Relaxed surfaces of CuAlTeS (Cc)

Miller indices refer to the conventional cell with roughly a = 8.1 Å, b = 8.1 Å, c = 6.9 Å, beta = 124.8°. A slab's termination, or an adsorbate's site, needn't be the most stable one. Unless it was free, the lattice is the bulk crystal's, which may come from another functional.

A (010) slab (6 Al, 6 Cu, 6 S and 6 Te atoms), relaxed in r2SCAN:
24
Lattice="6.8298 0 0 -2.2704 6.5777 0 0 0 24.6796" pbc="T T F"
Te 2.175 5.578 6.813
S -0.073 2.398 7.52
Cu 6.329 0.226 7.882
Al 1.819 3.465 8.175
S 3.343 2.172 9.227
Al 5.452 3.002 9.241
Cu 1.467 5.997 9.226
Te -1.131 5.599 9.375
Cu 2.273 3.26 10.951
S 2.306 5.582 11.327
Te -0.103 2.349 11.462
Al 4.48 6.305 11.548
Al 1.065 6.305 13.132
Te 3.312 2.349 13.217
S -1.109 5.582 13.353
Cu 5.688 3.26 13.729
Te 2.284 5.599 15.305
Al 2.038 3.002 15.439
S -0.072 2.172 15.453
Cu -1.948 5.997 15.453
Al 5.234 3.465 16.504
Cu 2.914 0.226 16.797
S 3.342 2.398 17.159
Te -1.24 5.578 17.866

A (010) slab (6 Al, 6 Cu, 6 S and 6 Te atoms), relaxed in r2SCAN:
24
Lattice="6.8298 0 0 -2.2704 6.5777 0 0 0 24.5664" pbc="T T F"
S -1.294 5.455 7.042
Te 3.255 2.339 7.107
Al 0.428 6.496 7.812
Cu 5.517 3.417 7.931
Cu -2.054 6.479 8.922
S -0.026 2.227 9.325
Te 2.306 5.63 9.346
Al 2.15 3.018 9.365
Al 5.55 2.953 11.125
S 3.351 2.306 11.216
Te -1.161 5.572 11.25
Cu 1.231 6.577 11.511
Cu 2.366 3.288 13.055
Te -0.025 2.284 13.317
S 2.215 5.594 13.351
Al 4.414 6.241 13.441
Te 3.441 2.341 15.221
S -1.161 5.516 15.242
Al 1.015 6.307 15.201
Cu -0.919 3.19 15.644
Cu 6.652 0.128 16.636
Al 1.564 3.207 16.755
S -0.159 2.166 17.524
Te 2.119 5.628 17.459

A (110) slab (6 Al, 6 Cu, 6 S and 6 Te atoms), relaxed in r2SCAN with the first 10 atoms held:
24
Lattice="5.6584 0 0 -2.7516 6.251 0 0 0 28.9043" pbc="T T F"
Te 0.839 0.256 11.612
Cu -0.858 2.115 12.211
Te 0.832 3.984 12.842
Cu -0.524 5.993 13.747
S 3.679 1.492 14.142
Al 2.484 3.352 14.753
S -1.984 5.221 15.373
Al 5.058 0.754 15.83
Te 0.837 2.746 16.693
Cu -0.86 4.605 17.292
Te 1.186 1.59 7.374
Cu 5.1 0.13 8.209
Cu -0.275 2.952 8.919
S 0.816 5.16 9.128
Al 2.376 0.882 9.564
S 3.634 2.702 10.296
Al 2.303 4.523 10.764
Te 3.587 0.227 17.936
Cu 2.139 2.205 18.888
S 3.641 3.956 19.18
Al 2.451 5.832 19.919
Al -0.124 3.421 20.311
S 0.768 1.405 20.531
Te 0.912 5.127 21.859

A (11-1) slab (6 Al, 6 Cu, 6 S and 6 Te atoms), relaxed in r2SCAN with the first 8 atoms held:
24
Lattice="5.6584 0 0 -2.75 6.3215 0 0 0 28.4764" pbc="T T F"
Cu -0.523 1.465 12.154
S 0.926 6.021 12.501
Cu 2.05 4.112 13.148
S 0.929 2.189 13.796
Al 2.308 0.393 14.207
Te -1.918 4.717 15.026
Al -0.266 2.804 15.654
Te 3.746 0.885 16.322
S 3.481 2.348 7.314
Cu -0.618 3.656 7.977
Cu 4.478 0.676 8.406
S 0.996 4.841 8.806
Al 2.396 2.988 9.139
Te 0.842 1 9.948
Al -0.283 5.403 10.649
Te 3.741 3.485 11.329
Cu 2.368 5.181 17.214
S 0.914 3.395 17.536
Cu 2.121 1.564 18.228
S -1.692 5.861 18.695
Al -0.435 3.991 19.325
Al 2.145 6.223 19.911
Te 3.669 2.114 20.23
Te 1.003 4.545 21.389

A (20-1) slab (6 Al, 6 Cu, 6 S and 6 Te atoms), relaxed in r2SCAN with the first 8 atoms held:
24
Lattice="6.8938 0 0 -2.2507 6.516 0 0 0 24.627" pbc="T T F"
Al -0.553 4.266 11.131
Te 6.217 1.671 11.31
S 1.643 4.932 11.292
Cu 3.81 0.713 11.496
Al 2.684 4.04 13.131
S 2.772 1.746 13.292
Te 5.097 5.004 13.311
Cu 0.573 1.076 13.496
Te 1.688 4.682 6.843
S 6.269 1.522 7.388
Al 4.401 0.386 7.877
Cu -0.417 3.761 7.92
Al 0.495 0.717 9.16
Cu 2.745 4.5 9.208
Te 2.836 1.79 9.342
S 5.122 4.946 9.296
Al 3.97 1.094 15.175
Te 1.536 4.995 15.245
S 6.16 1.824 15.294
Cu -0.924 4.189 15.645
Al 0.657 0.527 16.52
Cu 3.333 4.076 16.723
Te 2.805 1.697 17.423
S 5.076 5.124 17.507
